Relaxed structures: In0.375Ga0.625As0.875Sb0.125/Al0.6875Ga0.3125As0.5Sb0.5 on InP(001)

Each layer is strained to the substrate's lattice, and an alloy is one quasirandom cell.

A superlattice of the two layers (Al18As36Ga21In9Sb12), relaxed in r2SCAN:
96
Lattice="8.3226 0 0 0 8.3226 0 0 0 35.329" pbc="T T T"
In 4.174 0.016 0.744
Ga 4.159 4.147 0.691
In 8.313 0.078 0.824
In 0.016 4.077 0.775
As 2.211 4.14 2.245
As 6.123 4.14 2.2
As 2.105 0.029 2.375
As 6.22 0.03 2.365
Ga 6.209 6.205 3.598
Ga 2.141 2.121 3.729
Ga 6.187 2.128 3.674
Ga 2.122 6.212 3.654
As 8.294 6.143 4.936
As 8.291 2.193 5.009
As 4.2 6.236 5.051
As 4.202 2.087 5.157
Ga 8.225 4.204 6.447
Ga 4.247 4.204 6.485
Ga 4.251 8.278 6.489
In 8.242 8.297 6.467
Sb 2.067 4.237 7.942
As 6.242 4.254 7.933
As 6.144 8.227 8.048
Sb 2.181 8.245 8.072
In 6.199 2.117 9.499
Ga 6.205 6.201 9.488
In 2.115 2.13 9.705
Ga 2.109 6.189 9.66
As 8.284 6.228 10.904
As 4.194 6.122 11.033
As 8.264 2.08 11.105
As 4.216 2.202 11.231
Ga 4.191 4.211 12.645
In 8.295 4.212 12.599
In 4.172 8.275 12.589
In 8.305 8.259 12.581
As 2.16 4.195 14.094
As 6.162 4.198 14.143
As 2.075 8.298 14.168
As 6.241 8.294 14.174
Ga 2.086 2.101 15.484
Ga 6.236 2.077 15.48
Ga 2.097 6.229 15.546
Ga 6.224 6.252 15.55
As 4.173 2.069 16.871
As 8.31 2.088 16.877
As 8.312 6.239 16.916
As 4.168 6.254 16.947
Al 4.244 4.134 18.239
Al 4.166 0.028 18.292
Al 8.319 0.008 18.293
Al 8.229 4.158 18.257
As 2.091 0.032 19.677
As 6.234 0.02 19.674
As 6.226 4.138 19.704
Sb 2.086 4.145 19.75
Al 6.234 2.063 21.117
Ga 6.179 6.253 21.054
Al 2.18 6.382 21.149
Al 2.082 1.958 21.231
As 4.192 2.044 22.552
As 8.285 2.023 22.553
As 4.205 6.283 22.552
Sb 8.301 6.276 22.611
Ga 4.168 4.162 23.904
Ga 4.25 0.006 24
Al 8.319 4.015 23.996
Ga 8.213 0.109 24.122
As 6.193 0.053 25.533
Sb 2.109 0.034 25.562
Sb 2.117 4.117 25.556
Sb 6.209 4.128 25.552
Al 6.237 6.378 26.96
Al 6.131 1.963 27.092
Ga 2.078 6.239 27.097
Al 2.217 2.074 27.231
Sb 8.288 2.034 28.648
Sb 4.202 6.275 28.627
Sb 8.276 6.294 28.64
As 4.222 2.027 28.655
Al 4.289 4.046 30.065
Al 4.175 0.097 30.2
Al 8.179 4.164 30.185
Al 0.003 0.004 30.341
Sb 2.114 4.135 31.564
As 6.191 4.124 31.638
As 2.146 0.047 31.654
As 6.191 0.03 31.666
Ga 6.114 6.231 33.004
Al 2.238 6.325 33.035
Al 6.218 2.086 33.101
Al 2.101 2.021 33.154
As 8.312 2.057 34.441
Sb 0.002 6.258 34.421
As 4.169 2.155 34.528
As 4.173 6.173 34.545
